Relaxed point defects in Hg3ZnSe4 (I-42m)

Each is one defect in a periodic cell, named by the atoms that it adds and removes. Nearby atoms may have rearranged, and its site needn't be the most stable one. Unless it was free, the lattice is the bulk crystal's, which may come from another functional.

One interstitial Zn atom (Hg24Se32Zn9), relaxed in r2SCAN+rVV10 with the lattice free:
65
Lattice="-0.0754 12.0321 -0.1192 -5.9387 5.9359 11.9454 0.0936 23.8294 23.8943" pbc="T T T"
Hg -0.094 14.945 2.91
Hg -1.697 10.961 3.297
Se -1.435 4.614 4.52
Se -0.647 9.741 5.366
Zn -0.118 17.994 5.927
Se -1.484 13.395 7.281
Se -1.509 7.263 7.482
Hg -3.004 11.925 8.904
Hg -3.086 17.788 8.901
Se -1.643 16.249 10.446
Se -4.417 7.477 10.538
Se -1.603 10.32 10.463
Se -4.453 13.539 10.474
Hg -0.24 18.106 11.674
Zn -3.052 8.974 11.915
Hg -0.116 12.015 11.852
Zn -3.08 14.95 11.926
Se -4.527 16.438 13.234
Se -4.459 10.363 13.348
Se -1.694 19.635 13.27
Se -1.621 13.591 13.372
Hg -2.801 23.717 14.728
Hg -2.935 17.874 14.824
Hg -5.472 14.639 14.889
Se -4.654 19.247 16.41
Se -1.336 22.409 16.441
Se -1.447 16.473 16.488
Se -4.315 13.066 16.582
Zn 0.021 17.89 17.82
Hg -3.079 20.881 17.799
Zn -0.012 23.919 17.847
Hg -3.102 26.94 17.935
Zn -5.861 17.864 18.07
Se -1.298 19.416 19.208
Se -4.596 22.497 19.26
Se -1.399 25.319 19.273
Se -4.319 16.632 19.581
Hg -5.889 14.843 20.75
Hg -5.874 20.794 20.836
Hg -2.936 23.841 20.867
Hg -2.647 30.071 20.91
Se -4.397 25.531 22.335
Se -1.53 22.25 22.445
Se -1.422 28.335 22.407
Se -4.29 19.484 22.5
Zn -3.052 27.075 23.681
Zn -2.978 20.969 23.95
Hg -0.18 23.985 23.917
Hg -0.049 29.976 23.994
Se -4.535 22.46 25.122
Se -4.45 28.43 25.142
Se -1.744 25.686 25.203
Se -1.588 31.649 25.344
Zn -3.275 24.149 26.307
Hg -5.811 26.832 26.743
Hg -2.903 29.837 26.785
Hg -5.827 20.93 26.861
Se -4.446 25.132 28.237
Se -4.578 31.28 28.324
Hg -2.901 26.732 29.73
Hg -3.004 32.809 29.79
Se -4.493 28.386 31.149
Se -4.573 34.477 31.137
Hg -5.818 38.832 32.736
Hg -5.784 32.748 32.768
